Relaxed point defects in Y3BiO6 (R-3)

Each is one defect in a periodic cell, named by the atoms that it adds and removes. Nearby atoms may have rearranged, and its site needn't be the most stable one. Unless it was free, the lattice is the bulk crystal's, which may come from another functional.

One interstitial S atom (Bi6O36SY18, charge -2), loosely relaxed in r2SCAN:
61
Lattice="4.8427 -8.3878 0 -4.8427 -8.3878 0 0 0 -11.4816" pbc="T T T"
O -1.22 -13.13 -10.738
O 1.948 -11.501 -10.709
O -0.99 -9.258 -10.673
O 3.007 -8.219 -10.339
O 0.679 -1.619 -10.21
Y 1.468 -3.788 -10.093
Y 0.775 -7.866 -10.002
Y -2.457 -5.379 -10.006
O -0.64 -4.198 -9.699
Bi -0.079 -11.364 -9.575
O -3.864 -7.158 -9.576
Y 3.309 -10.237 -9.383
O 1.672 -5.927 -9.105
Y -2.521 -8.832 -8.987
O -1.104 -7.004 -9.016
Y -1.047 -14.946 -8.816
O 1.086 -9.664 -8.578
O 0.907 -12.999 -8.356
O -2.065 -11.088 -8.384
O 3.273 -8.48 -7.675
Bi -0.001 -5.459 -7.597
S -0.165 -2.517 -7.298
O -2.816 -8.598 -6.798
O -0.718 -14.683 -6.627
Y 1.493 -9.218 -6.415
Y 0.981 -13.341 -6.162
O 0.647 -7.171 -6.203
Y -2.472 -10.956 -6.13
O -1.657 -5.396 -5.958
Bi 4.779 -8.416 -5.894
O 1.145 -4.481 -5.675
O 1.872 -11.309 -5.451
O -0.641 -9.63 -5.536
Y -1.456 -7.546 -5.275
O -0.981 -12.499 -5.158
Y 2.456 -6.022 -5.084
Y -0.818 -3.541 -4.99
O -3.584 -6.754 -4.663
O 2.649 -8.295 -4.538
O 0.904 -1.989 -4.439
Bi 0.094 -11.061 -3.845
O -1.12 -7.321 -3.062
O 1.969 -5.898 -2.908
O -0.874 -3.73 -2.837
Y -3.349 -6.539 -2.512
O 0.702 -12.778 -2.395
O -1.614 -10.991 -2.264
Y 2.45 -8.143 -2.325
Y 0.949 -2.257 -2.299
O 1.089 -9.877 -2.003
O -0.613 -15.225 -1.805
Bi -0.003 -5.663 -1.769
O -3.107 -8.658 -1.659
Y -1.413 -13.139 -1.449
O 3.843 -9.75 -1.395
Y -0.922 -9.001 -1.365
Y 2.357 -11.588 -1.341
O 1.328 -3.978 -0.805
O 0.767 -7.507 -0.713
O -2.238 -5.568 -0.728
Bi -4.749 -8.264 -0.046

One interstitial S atom (Bi6O36SY18), loosely relaxed in r2SCAN:
61
Lattice="4.8427 -8.3878 0 -4.8427 -8.3878 0 0 0 -11.4816" pbc="T T T"
O -1.174 -13.051 -10.688
O 1.903 -11.456 -10.745
O -0.923 -9.256 -10.645
O 0.69 -1.588 -10.153
O 3.1 -8.133 -10.061
Y -2.447 -5.332 -10.058
Y 1.499 -3.731 -10.084
Y 0.858 -7.817 -9.995
O -3.812 -7.091 -9.684
O -0.635 -4.12 -9.708
Bi -0.068 -11.223 -9.537
Y 3.354 -10.319 -9.48
O -1.071 -6.966 -9.059
O 1.69 -5.858 -9.069
Y -0.923 -14.635 -8.963
Y -2.511 -8.753 -8.988
O 1.178 -9.57 -8.533
O 0.851 -13.036 -8.382
O -2.104 -11.005 -8.379
Bi -0.06 -5.477 -7.672
O 3.634 -9.324 -7.413
S -0.274 -2.353 -7.192
O -2.806 -8.556 -6.754
O -0.771 -14.875 -6.737
Y 1.468 -9.244 -6.334
O 0.654 -7.124 -6.274
Y 0.944 -13.354 -6.207
Y -2.43 -10.869 -6.15
O -1.685 -5.399 -5.94
O 1.074 -4.315 -5.898
Bi -4.774 -8.315 -5.572
O -0.591 -9.583 -5.492
O 1.865 -11.324 -5.43
O -1.012 -12.529 -5.324
Y -1.405 -7.505 -5.239
Y 2.398 -5.926 -5.203
Y -0.856 -3.588 -4.933
O 2.666 -8.191 -4.606
O -3.6 -6.702 -4.608
O 0.937 -1.933 -4.4
Bi 0.051 -11.122 -3.83
O -1.121 -7.277 -3.036
O 1.974 -5.82 -2.992
O -0.826 -3.739 -2.794
O 0.695 -12.767 -2.361
Y 2.456 -8.096 -2.386
Y -3.32 -6.501 -2.432
Y 0.964 -2.231 -2.257
O -1.609 -10.96 -2.221
O 1.08 -9.849 -2.185
O -0.618 -15.195 -1.774
Bi 0.034 -5.64 -1.745
O -3.091 -8.618 -1.582
Y -1.409 -13.112 -1.436
Y 2.353 -11.54 -1.389
O 3.805 -9.731 -1.388
Y -0.884 -8.975 -1.361
O 1.354 -3.96 -0.779
O 0.882 -7.535 -0.719
O -2.195 -5.488 -0.743
Bi 0.063 -16.634 -0.027

One interstitial S atom (Bi6O36SY18, charge -1, atomic moments summing to 0.8 μB), loosely relaxed in r2SCAN:
61
Lattice="4.8427 -8.3878 0 -4.8427 -8.3878 0 0 0 -11.4816" pbc="T T T"
O -1.185 -13.142 -10.687
O 1.928 -11.474 -10.715
O -0.967 -9.217 -10.657
O 3.056 -8.151 -10.243
O 0.703 -1.592 -10.196
Y 1.489 -3.754 -10.081
Y 0.818 -7.827 -9.997
Y -2.446 -5.34 -10.025
O -0.628 -4.14 -9.71
Bi -0.073 -11.284 -9.565
O -3.814 -7.118 -9.612
Y 3.343 -10.242 -9.437
O 1.697 -5.904 -9.07
Y -2.511 -8.79 -8.969
O -1.073 -6.959 -8.995
Y -0.957 -14.773 -8.9
O 1.127 -9.621 -8.564
O 0.833 -13.019 -8.381
O -2.079 -11.048 -8.369
O 3.461 -8.767 -7.563
Bi -0.005 -5.457 -7.626
S -0.213 -2.423 -7.279
O -2.805 -8.571 -6.762
O -0.739 -14.743 -6.667
Y 1.504 -9.227 -6.378
O 0.663 -7.137 -6.265
Y 0.965 -13.325 -6.181
Y -2.447 -10.902 -6.121
O -1.66 -5.382 -5.984
Bi 0.001 -16.729 -5.737
O 1.124 -4.403 -5.74
O -0.614 -9.595 -5.497
O 1.876 -11.306 -5.448
Y -1.422 -7.507 -5.264
O -0.987 -12.495 -5.215
Y 2.435 -5.961 -5.121
Y -0.828 -3.541 -4.971
O 2.647 -8.236 -4.562
O -3.568 -6.685 -4.647
O 0.91 -1.969 -4.42
Bi 0.089 -11.076 -3.826
O -1.1 -7.272 -3.054
O 1.983 -5.849 -2.93
O -0.855 -3.723 -2.823
Y -3.323 -6.504 -2.487
O 0.706 -12.763 -2.36
Y 2.459 -8.107 -2.343
Y 0.968 -2.241 -2.279
O -1.598 -10.971 -2.245
O 1.096 -9.852 -2.066
O -0.6 -15.207 -1.802
Bi 0.024 -5.639 -1.75
O -3.089 -8.632 -1.653
Y -1.398 -13.128 -1.429
O 3.841 -9.731 -1.376
Y -0.899 -8.973 -1.364
Y 2.365 -11.557 -1.349
O 1.366 -3.955 -0.782
O 0.82 -7.502 -0.713
O -2.208 -5.532 -0.726
Bi -4.736 -8.242 -0.048

One interstitial Cu atom (Bi6CuO36Y18, charge +1), loosely relaxed in r2SCAN:
61
Lattice="4.8427 -8.3878 0 -4.8427 -8.3878 0 0 0 -11.4816" pbc="T T T"
O -1.141 -12.911 -10.686
O 2.047 -11.352 -10.732
O -0.807 -9.318 -10.656
Y -2.345 -5.253 -10.104
Y 1.537 -3.673 -10.085
Y 0.948 -7.737 -10.041
O 0.737 -1.536 -9.99
O 3.189 -8.042 -9.897
O -3.768 -6.975 -9.812
Bi 0.017 -11.105 -9.564
O -0.566 -3.987 -9.443
Y 3.449 -10.231 -9.289
O -1.016 -6.918 -9.249
O 1.711 -5.767 -9.072
Y -0.88 -14.521 -9.003
Y -2.443 -8.672 -9.047
O 1.219 -9.41 -8.507
O -2.046 -10.962 -8.426
O 1.068 -13.055 -8.232
Bi -0.049 -5.512 -7.664
Cu 2.274 -11.824 -7.48
O 3.522 -10.415 -7.038
O -2.802 -8.594 -6.857
O -0.851 -14.89 -6.809
Y 1.459 -9.259 -6.291
Y -2.36 -10.898 -6.238
O 0.635 -7.155 -6.195
Y 0.831 -13.557 -6.009
O 1.051 -4.255 -6.046
O -1.73 -5.403 -5.854
Bi 0.002 -0.089 -5.773
O -0.608 -9.61 -5.535
O 1.706 -11.454 -5.361
O -1.07 -12.567 -5.297
Y -1.446 -7.541 -5.245
Y 2.341 -5.943 -5.234
Y -0.874 -3.432 -5.12
O 2.746 -8.225 -4.636
O -3.731 -6.953 -4.6
O 0.88 -1.877 -4.589
Bi 0.006 -11.119 -3.813
O -1.168 -7.321 -3.056
O 2.051 -5.822 -3.032
O -0.808 -3.678 -2.961
O 0.692 -12.772 -2.391
Y 2.506 -8.081 -2.407
Y -3.326 -6.513 -2.426
Y 0.952 -2.206 -2.356
O -1.656 -10.934 -2.198
O 1.092 -9.825 -2.214
Bi 0.044 -5.606 -1.879
O -0.599 -15.168 -1.647
O 3.841 -9.723 -1.489
O -3.09 -8.606 -1.528
Y -1.422 -13.083 -1.431
Y 2.398 -11.503 -1.434
Y -0.86 -8.955 -1.381
O 0.911 -7.474 -0.766
O -2.106 -5.403 -0.801
O 1.279 -3.934 -0.799
Bi 0.063 -16.66 -0.013

One interstitial Cu atom (Bi6CuO36Y18, charge +3), loosely relaxed in r2SCAN:
61
Lattice="4.8427 -8.3878 0 -4.8427 -8.3878 0 0 0 -11.4816" pbc="T T T"
Bi -4.818 -8.361 -11.421
O -1.197 -12.898 -10.714
O 1.746 -11.407 -10.718
O -0.96 -9.31 -10.671
Y 1.414 -3.735 -10.176
Y 0.843 -7.837 -10.064
O 3.091 -8.161 -9.966
Y -2.476 -5.33 -10.043
O 0.566 -1.601 -9.923
O -3.834 -7.098 -9.7
Bi -0.102 -11.236 -9.523
O -0.728 -4.024 -9.434
Y 3.157 -10.312 -9.274
O 1.632 -5.844 -9.278
O -1.068 -6.932 -9.103
Y -0.985 -14.571 -9.025
Y -2.478 -8.728 -8.969
O 0.83 -13.032 -8.407
O 1.164 -9.515 -8.438
O -2.515 -11.087 -8.22
Cu 0.467 -2.411 -7.765
Bi 0.014 -5.541 -7.69
O 3.61 -10.378 -7.01
O -0.886 -14.759 -6.806
O -2.567 -8.633 -6.726
Y 1.541 -9.291 -6.255
Y 0.929 -13.434 -6.227
O 0.677 -7.21 -6.185
Y -2.368 -10.865 -5.979
O -1.704 -5.364 -6.037
Bi -4.781 -8.382 -5.781
O 1.115 -4.279 -5.793
O 1.668 -11.405 -5.185
Y -1.39 -7.456 -5.219
Y 2.374 -5.974 -5.182
O -0.929 -12.506 -5.136
O -0.504 -9.669 -5.149
Y -0.872 -3.445 -5.15
O -3.659 -6.83 -4.66
O 2.855 -8.243 -4.64
O 0.772 -1.802 -4.567
Bi 0.08 -11.201 -3.81
O -1.179 -7.237 -3
O 1.968 -5.895 -2.977
O -0.837 -3.769 -2.958
O 0.644 -12.735 -2.485
O -1.6 -10.992 -2.534
O 1.029 -9.949 -2.415
Y 2.495 -8.104 -2.406
Y -3.372 -6.569 -2.44
Y 0.864 -2.219 -2.377
Bi 0.002 -5.651 -1.838
O -0.633 -15.192 -1.643
O -3.122 -8.682 -1.595
Y -1.471 -13.129 -1.463
Y 2.382 -11.593 -1.401
O 3.747 -9.793 -1.442
Y -0.925 -8.994 -1.414
O 1.344 -3.845 -0.878
O 0.853 -7.659 -0.816
O -2.254 -5.414 -0.779

One interstitial Cu atom (Bi6CuO36Y18, charge -1), loosely relaxed in r2SCAN:
61
Lattice="4.8427 -8.3878 0 -4.8427 -8.3878 0 0 0 -11.4816" pbc="T T T"
Bi -4.817 -8.354 -11.444
O -1.192 -12.884 -10.723
O 2.015 -11.456 -10.716
O -0.82 -9.317 -10.705
Y 0.924 -7.829 -10.076
Y -2.375 -5.317 -10.083
Y 1.493 -3.734 -10.119
O 0.687 -1.637 -10.02
O 3.147 -8.173 -9.902
O -3.764 -7.061 -9.834
Bi 0.004 -11.229 -9.571
O -0.628 -4.039 -9.387
O 1.707 -5.852 -9.271
Y 3.379 -10.342 -9.189
O -1.022 -6.971 -9.239
Y -2.434 -8.757 -9.117
Y -0.909 -14.575 -9.031
O 0.9 -13.081 -8.458
O -2.089 -11.045 -8.455
O 1.222 -9.516 -8.503
Bi 0.009 -5.569 -7.71
O 3.616 -10.241 -7.014
Cu 0.269 -0.689 -7.021
O -0.968 -14.713 -6.884
O -2.717 -8.597 -6.948
Y 0.876 -13.442 -6.258
Y 1.505 -9.302 -6.316
Y -2.346 -10.887 -6.248
O 0.639 -7.178 -6.22
O -1.677 -5.361 -6.135
O 1.072 -4.27 -6.076
O -0.613 -9.6 -5.501
O 1.71 -11.431 -5.447
O -1.031 -12.519 -5.291
Y -1.446 -7.495 -5.321
Y 2.357 -5.925 -5.29
Y -0.9 -3.413 -5.28
Bi 4.789 -8.356 -4.592
O -3.503 -6.539 -4.588
O 0.99 -2.042 -4.552
O 2.468 -8.251 -4.536
Bi 0.049 -11.133 -3.846
O -1.188 -7.353 -3.094
O -0.884 -3.667 -3.066
O 2.1 -5.813 -3.044
Y -3.366 -6.517 -2.375
O 0.659 -12.773 -2.312
O -1.673 -10.93 -2.255
Y 2.491 -8.086 -2.325
Y 0.917 -2.203 -2.347
O 1.096 -9.844 -2.13
Bi 0.023 -5.609 -1.988
O -0.646 -15.126 -1.475
Y -1.449 -13.065 -1.449
Y 2.384 -11.541 -1.417
O 3.794 -9.804 -1.394
Y -0.873 -8.969 -1.407
O -3.073 -8.628 -1.447
O 0.859 -7.428 -0.786
O -2.057 -5.439 -0.8
O 1.216 -3.948 -0.834

One interstitial Cu atom (Bi6CuO36Y18, charge -3), loosely relaxed in r2SCAN:
61
Lattice="4.8427 -8.3878 0 -4.8427 -8.3878 0 0 0 -11.4816" pbc="T T T"
Bi -4.815 -8.373 -11.365
O -1.178 -12.904 -10.676
O 2.01 -11.448 -10.67
O -0.849 -9.356 -10.67
Y 0.933 -7.86 -10.093
Y -2.411 -5.341 -10.076
Y 1.485 -3.721 -10.138
O 0.671 -1.637 -9.901
O 3.151 -8.195 -9.82
O -3.785 -7.083 -9.718
Bi -0.009 -11.241 -9.54
O -0.643 -4.056 -9.404
O -1.028 -6.993 -9.288
O 1.702 -5.862 -9.325
Y 3.368 -10.367 -9.152
Y -2.423 -8.766 -9.079
Y -0.937 -14.584 -8.995
O 1.228 -9.556 -8.472
O 0.842 -13.093 -8.434
O -2.068 -11.031 -8.427
Bi 0.008 -5.599 -7.774
O 3.636 -10.264 -6.984
Cu 0.273 -0.682 -6.992
O -1.015 -14.743 -6.857
O -2.708 -8.585 -6.917
Y 1.528 -9.334 -6.291
O 0.679 -7.234 -6.333
O -1.749 -5.402 -6.305
Y 0.84 -13.47 -6.245
Y -2.343 -10.863 -6.226
O 1.083 -4.222 -6.235
O 1.722 -11.49 -5.48
O -0.589 -9.58 -5.487
O -1.076 -12.52 -5.316
Y -1.388 -7.444 -5.295
Y 2.271 -5.907 -5.276
Y -0.886 -3.518 -5.273
Bi 4.783 -8.362 -4.557
O -3.491 -6.524 -4.55
O 2.459 -8.264 -4.504
O 0.97 -2.074 -4.533
Bi 0.054 -11.161 -3.821
O -1.311 -7.55 -3.067
O -1 -3.498 -3.057
O 2.297 -5.83 -3.036
Bi -0.009 -5.623 -2.797
O 0.601 -12.795 -2.316
O -1.647 -10.913 -2.311
Y -3.42 -6.554 -2.298
Y 0.915 -2.179 -2.283
O 1.104 -9.926 -2.161
Y 2.512 -8.131 -2.246
O -0.657 -15.15 -1.361
Y -1.496 -13.055 -1.409
Y 2.375 -11.612 -1.369
Y -0.838 -8.972 -1.372
O -3.084 -8.669 -1.351
O 3.779 -9.81 -1.278
O 1.334 -3.749 -0.79
O 0.964 -7.664 -0.743
O -2.323 -5.458 -0.732

One interstitial Cu atom (Bi6CuO36Y18, charge -2, atomic moments summing to 0.8 μB), loosely relaxed in r2SCAN:
61
Lattice="4.8427 -8.3878 0 -4.8427 -8.3878 0 0 0 -11.4816" pbc="T T T"
Bi -4.79 -8.393 -11.458
O -1.184 -12.816 -10.749
O 2.047 -11.447 -10.7
O -0.858 -9.325 -10.702
Y 0.916 -7.84 -10.092
Y -2.357 -5.32 -10.057
Y 1.488 -3.716 -10.138
O 3.151 -8.194 -9.955
O 0.682 -1.639 -9.946
O -3.762 -7.07 -9.85
Bi 0.009 -11.212 -9.568
O 1.708 -5.856 -9.422
O -0.62 -4.04 -9.356
Y 3.389 -10.336 -9.162
O -1.028 -6.99 -9.233
Y -0.922 -14.552 -9.128
Y -2.446 -8.76 -9.078
O 0.913 -13.079 -8.485
O -2.074 -11.052 -8.45
O 1.236 -9.5 -8.504
Bi 0.076 -5.599 -7.706
O -1.068 -14.562 -7.022
O 3.623 -10.237 -6.992
O -2.71 -8.599 -6.915
Cu 0.275 -0.682 -6.875
Y 0.87 -13.474 -6.276
Y 1.503 -9.341 -6.301
Y -2.343 -10.922 -6.216
O 0.656 -7.212 -6.213
O -1.634 -5.375 -6.245
O 1.092 -4.324 -6.095
O 1.706 -11.492 -5.506
O -0.615 -9.629 -5.492
Y -1.433 -7.504 -5.305
Y 2.385 -5.982 -5.263
Y -0.871 -3.405 -5.297
O -1.004 -12.532 -5.227
Bi 4.644 -8.045 -4.555
O -3.324 -6.457 -4.576
O 0.999 -2.155 -4.609
O 2.297 -8.411 -4.446
Bi 0.101 -11.134 -3.846
O -1.132 -7.35 -3.069
O -0.915 -3.688 -3.081
O 2.066 -5.828 -3.01
Y 0.913 -2.173 -2.454
Y -3.376 -6.503 -2.372
O 0.651 -12.774 -2.289
O -1.664 -10.922 -2.325
Y 2.471 -8.096 -2.285
O 1.082 -9.865 -2.018
Bi 0.011 -5.598 -1.973
Y -1.462 -13.045 -1.468
O -3.078 -8.622 -1.512
Y 2.394 -11.544 -1.397
O 3.804 -9.804 -1.44
Y -0.886 -8.977 -1.407
O -0.662 -15.107 -1.344
O 1.224 -3.885 -0.854
O 0.826 -7.431 -0.777
O -2.085 -5.445 -0.776

One interstitial Cu atom (Bi6CuO36Y18, charge +2, atomic moments summing to 0.9 μB), loosely relaxed in r2SCAN:
61
Lattice="4.8427 -8.3878 0 -4.8427 -8.3878 0 0 0 -11.4816" pbc="T T T"
Bi -4.819 -8.372 -11.449
O -1.21 -12.887 -10.707
O 1.759 -11.43 -10.701
O -0.946 -9.318 -10.656
Y 1.408 -3.755 -10.163
Y 0.835 -7.818 -10.056
O 3.082 -8.159 -9.972
Y -2.452 -5.334 -10.038
O 0.573 -1.615 -9.908
O -3.824 -7.092 -9.74
Bi -0.108 -11.239 -9.513
O -0.731 -4.018 -9.424
Y 3.16 -10.307 -9.273
O 1.649 -5.845 -9.252
O -1.068 -6.935 -9.099
Y -0.966 -14.58 -9.039
Y -2.479 -8.71 -8.988
O 1.17 -9.509 -8.451
O 0.825 -13.055 -8.419
O -2.481 -11.073 -8.234
Cu 0.507 -2.348 -7.785
Bi 0.016 -5.527 -7.648
O 3.669 -10.318 -7.031
O -0.871 -14.844 -6.835
O -2.65 -8.598 -6.755
Y 1.508 -9.297 -6.264
Y 0.927 -13.429 -6.238
O 0.674 -7.188 -6.191
Y -2.341 -10.892 -5.991
O -1.693 -5.37 -6.041
Bi -4.786 -8.376 -5.751
O 1.094 -4.297 -5.825
O 1.707 -11.413 -5.33
O -0.535 -9.624 -5.275
O -0.961 -12.562 -5.23
Y -1.405 -7.477 -5.23
Y 2.394 -5.968 -5.194
Y -0.885 -3.42 -5.161
O 2.8 -8.252 -4.619
O -3.658 -6.794 -4.64
O 0.818 -1.838 -4.563
Bi 0.084 -11.198 -3.802
O -1.199 -7.291 -3.019
O 2.019 -5.89 -2.994
O -0.879 -3.732 -2.98
O 0.654 -12.788 -2.367
O -1.657 -10.988 -2.411
Y 2.48 -8.114 -2.387
Y -3.372 -6.558 -2.426
Y 0.876 -2.234 -2.378
O 1.046 -9.904 -2.28
Bi -0.009 -5.651 -1.878
O -0.636 -15.21 -1.608
O -3.135 -8.678 -1.576
Y -1.47 -13.123 -1.457
Y 2.368 -11.578 -1.391
O 3.766 -9.794 -1.434
Y -0.926 -9.003 -1.399
O 1.276 -3.901 -0.857
O 0.83 -7.573 -0.793
O -2.167 -5.429 -0.765

One interstitial Cu atom (Bi16CuO96Y48, atomic moments summing to 0.8 μB), relaxed in r2SCAN:
161
Lattice="9.6854 5.5919 7.6544 -9.6854 5.5919 7.6544 0 -11.1838 7.6544" pbc="T T T"
Cu 0.269 -0.612 4.428
O -1.215 -1.725 4.517
O 2.076 -0.133 4.534
O -0.914 1.923 4.646
Y 2.474 -2.475 5.206
Y -3.351 -0.881 5.177
Y 0.868 3.329 5.215
O -4.208 1.223 5.304
O 3.141 3.02 5.327
O 1.046 -4.236 5.359
O -3.107 -3.006 6.011
O 4.165 -1.191 6.022
O -1.062 4.241 6.109
Y -0.895 -3.389 6.247
Y 3.378 0.919 6.231
Y -2.49 2.475 6.213
Bi -0.038 0.052 6.875
O 0.984 -2.012 6.968
O -2.305 0.149 6.955
O 1.294 1.875 6.965
Bi 4.771 -2.776 7.675
Bi -4.769 -2.726 7.66
Bi 0.033 5.541 7.666
O -1.206 -7.309 8.432
O 2.067 -5.785 8.434
O -0.891 -3.671 8.449
O -6.043 1.08 8.433
O 3.626 1.062 8.449
O 6.885 2.587 8.402
O -5.694 4.684 8.398
O 3.955 4.68 8.428
O -2.744 2.589 8.456
Y 7.301 0.31 9.043
Y -8.215 1.892 9.048
Y -3.917 6.175 9.037
Y 5.737 6.176 9.047
Y 2.453 -8.061 9.053
Y -3.372 -6.489 9.054
O 1.051 -9.822 9.234
O -4.18 -4.371 9.196
Y 0.912 -2.264 9.191
O 5.883 -1.448 9.216
Y -2.422 0.334 9.195
Y 1.495 1.925 9.2
O -9.038 4.008 9.154
O -1.688 5.823 9.205
O 7.972 5.826 9.193
O 3.141 -2.569 9.368
O -3.795 -1.436 9.389
O 0.651 4.005 9.352
Bi -4.84 2.811 9.545
Bi -0.023 -5.628 9.555
Bi 4.845 2.788 9.551
O 9.042 1.583 9.826
O -5.885 7.047 9.835
O -3.158 -8.626 9.903
O 4.195 -6.807 9.922
O -8.002 -0.234 9.943
O 3.798 7.043 9.915
O -1.061 -1.37 9.999
O 1.714 -0.236 9.996
O -0.657 1.606 10.002
Y 8.195 3.674 9.961
Y -7.279 5.281 9.983
Y -0.927 -8.995 10.119
Y 3.361 -4.711 10.091
Y -2.467 -3.133 10.105
Y -5.765 -0.565 10.095
Y 3.942 -0.572 10.108
Y -1.479 3.704 10.089
Y 2.388 5.28 10.095
O 6.042 4.477 10.634
O 0.838 -7.473 10.67
O -2.073 -5.418 10.71
O 1.173 -3.946 10.74
O 5.733 0.911 10.71
O -4.007 0.959 10.749
O -6.906 3.007 10.656
O -3.66 4.507 10.693
O 2.816 2.983 10.753
Bi 0.001 0.002 11.538
Bi 9.653 0.01 11.467
Bi -4.838 8.366 11.456
O -6.032 -4.488 12.224
O 6.894 -2.977 12.247
O -0.879 7.497 12.249
O 3.635 -4.496 12.275
O -2.756 -3.016 12.303
O -5.716 -0.902 12.283
O 3.988 -0.858 12.308
O -1.252 3.882 12.292
O 2.08 5.395 12.283
Y -2.366 -5.277 12.919
Y 7.292 -5.265 12.878
Y -8.206 -3.682 12.862
Y 1.466 -3.713 12.929
Y -3.949 0.582 12.941
Y 5.763 0.592 12.921
Y 2.484 3.128 12.946
Y -3.397 4.687 12.905
Y 0.906 8.968 12.898
O 5.881 -7.038 13.031
O -9.043 -1.572 13.017
O -3.787 -7.033 13.078
O 0.645 -1.602 13.097
O -1.713 0.244 13.102
O 7.993 0.239 13.127
O 1.07 1.36 13.107
O -4.209 6.798 13.094
O 3.14 8.626 13.074
Bi -4.84 -2.801 13.386
Bi 4.841 -2.79 13.393
Bi -0.007 5.593 13.378
O 1.689 -5.852 13.692
O -7.988 -5.81 13.703
O 9.041 -3.994 13.659
O -5.914 1.444 13.719
O 4.227 4.398 13.696
O -1.06 9.843 13.736
O -0.639 -4.023 13.808
O 3.821 1.469 13.843
O -3.179 2.567 13.821
Y -5.754 -6.156 13.865
Y 3.914 -6.184 13.872
Y -1.466 -1.906 13.917
Y 8.216 -1.903 13.888
Y -7.324 -0.319 13.882
Y 2.386 -0.317 13.919
Y -0.922 2.227 13.914
Y 3.385 6.495 13.877
Y -2.471 8.066 13.866
O -3.982 -4.679 14.504
O 5.699 -4.685 14.505
O -6.928 -2.597 14.507
O 2.777 -2.603 14.533
O -3.647 -1.12 14.526
O 6.054 -1.122 14.519
O 0.848 3.728 14.526
O -2.065 5.787 14.507
O 1.201 7.268 14.509
Bi 9.679 -5.544 15.279
O -1.188 -1.663 16.103
O 2.029 -0.196 16.103
O -0.853 1.883 16.103
Y 2.463 -2.469 16.721
Y -3.38 -0.898 16.718
Y 0.909 3.376 16.719
O -4.223 1.213 16.831
O 3.163 3.055 16.815
O 1.064 -4.24 16.895
Bi 0.002 0.006 17.244
O -3.131 -3.031 17.506
O 4.198 -1.183 17.479
O -1.063 4.23 17.533
Y -0.899 -3.372 17.703
Y 3.389 0.918 17.673
Y -2.481 2.47 17.7
O -2.114 0.206 18.339
O 1.241 1.726 18.324
O 0.874 -1.892 18.356
Bi 4.835 -2.764 19.113

One interstitial Mg atom (Bi6MgO36Y18, charge +2), loosely relaxed in r2SCAN:
61
Lattice="4.8427 -8.3878 0 -4.8427 -8.3878 0 0 0 -11.4816" pbc="T T T"
Bi -4.779 -8.41 -11.469
O -1.2 -12.791 -10.674
O -0.933 -9.317 -10.676
O 1.922 -11.386 -10.647
Y 1.484 -3.752 -10.197
Y 0.836 -7.753 -10.128
O 3.086 -8.103 -10.05
Y -2.414 -5.252 -10.013
O -3.818 -7.006 -9.855
O 0.553 -1.607 -9.636
Bi -0.099 -11.173 -9.486
O -1.093 -6.899 -9.278
O 1.668 -5.792 -9.313
Y 3.119 -10.157 -9.204
Y -0.935 -14.555 -9.066
Y -2.47 -8.652 -9.034
O -0.619 -3.921 -9.045
O 0.817 -13.053 -8.425
O 1.17 -9.346 -8.408
O -2.292 -11.005 -8.307
Mg 0.502 -2.638 -7.852
Bi 0.007 -5.685 -7.634
O 3.789 -10.11 -7.008
O -0.861 -14.9 -6.861
O -2.697 -8.584 -6.813
O 0.947 -3.973 -6.381
Y 0.931 -13.382 -6.244
Y 1.52 -9.223 -6.205
O -1.667 -5.35 -6.056
Y -2.189 -10.801 -6.041
O 0.702 -7.103 -5.927
Bi -4.771 -8.337 -5.697
O 1.747 -11.369 -5.505
O -1.022 -12.549 -5.347
O -0.523 -9.528 -5.284
Y -1.428 -7.447 -5.169
Y 2.453 -5.942 -5.195
Y -0.934 -3.37 -5.202
O 2.856 -8.184 -4.578
O -3.636 -6.678 -4.578
O 0.928 -1.89 -4.607
Bi 0.132 -11.197 -3.755
O -1.215 -7.26 -2.995
O 2.144 -5.813 -3.017
O -0.889 -3.683 -3.032
Y 2.493 -8.077 -2.354
Y -3.346 -6.495 -2.363
Y 0.924 -2.219 -2.43
O -1.652 -10.962 -2.329
O 0.68 -12.792 -2.19
O 1.087 -9.841 -2.202
Bi 0 -5.604 -1.936
O -3.128 -8.643 -1.608
O 3.814 -9.753 -1.496
O -0.612 -15.22 -1.447
Y -1.433 -13.082 -1.43
Y 2.402 -11.514 -1.37
Y -0.91 -8.983 -1.414
O 0.823 -7.476 -0.821
O 1.24 -3.878 -0.835
O -2.005 -5.363 -0.726

One interstitial Mg atom (Bi6MgO36Y18), loosely relaxed in r2SCAN:
61
Lattice="4.8427 -8.3878 0 -4.8427 -8.3878 0 0 0 -11.4816" pbc="T T T"
Bi 0.016 -0.035 -11.432
O 2.043 -11.468 -10.753
O -0.779 -9.341 -10.751
O -1.219 -12.839 -10.749
Y 0.947 -7.83 -10.11
Y -2.361 -5.332 -10.107
Y 1.458 -3.714 -10.099
O 3.174 -8.166 -9.842
O -3.774 -7.09 -9.836
O 0.641 -1.612 -9.826
Bi 0.018 -11.216 -9.607
O -1.007 -6.985 -9.318
O 1.709 -5.828 -9.302
O -0.656 -4.057 -9.302
Y -0.913 -14.497 -9.164
Y 3.325 -10.375 -9.167
Y -2.362 -8.766 -9.167
O 0.902 -13.092 -8.495
O -2.047 -11.038 -8.491
O 1.2 -9.512 -8.492
Bi 0.013 -5.625 -7.709
Mg -4.82 -8.42 -7.106
O -0.82 -14.999 -7.013
O 3.708 -10.044 -7.014
O -2.838 -8.605 -7.012
Y 0.926 -13.446 -6.302
Y -2.373 -10.894 -6.298
Y 1.495 -9.311 -6.299
O -1.667 -5.368 -6.156
O 1.072 -4.297 -6.152
O 0.641 -7.204 -6.146
O -1.027 -12.592 -5.495
O 1.734 -11.429 -5.487
O -0.658 -9.622 -5.485
Y -1.47 -7.511 -5.312
Y 2.399 -5.962 -5.317
Y -0.876 -3.389 -5.314
O 2.564 -8.243 -4.56
O -3.518 -6.517 -4.561
O 1.001 -2.106 -4.563
Bi -4.826 -8.414 -4.488
Bi 0.016 -11.216 -3.88
O -1.212 -7.357 -3.097
O 2.139 -5.82 -3.099
O -0.876 -3.701 -3.099
O 0.639 -12.804 -2.283
O -1.675 -10.961 -2.291
O 1.075 -9.881 -2.286
Y 2.492 -8.104 -2.341
Y -3.367 -6.53 -2.343
Y 0.921 -2.243 -2.346
Bi 0.016 -5.62 -2.021
Y -1.466 -13.087 -1.454
Y 2.378 -11.559 -1.459
Y -0.866 -8.995 -1.454
O -0.658 -15.163 -1.403
O 3.771 -9.824 -1.425
O -3.066 -8.662 -1.415
O 0.88 -7.475 -0.826
O -2.017 -5.442 -0.826
O 1.187 -3.947 -0.82
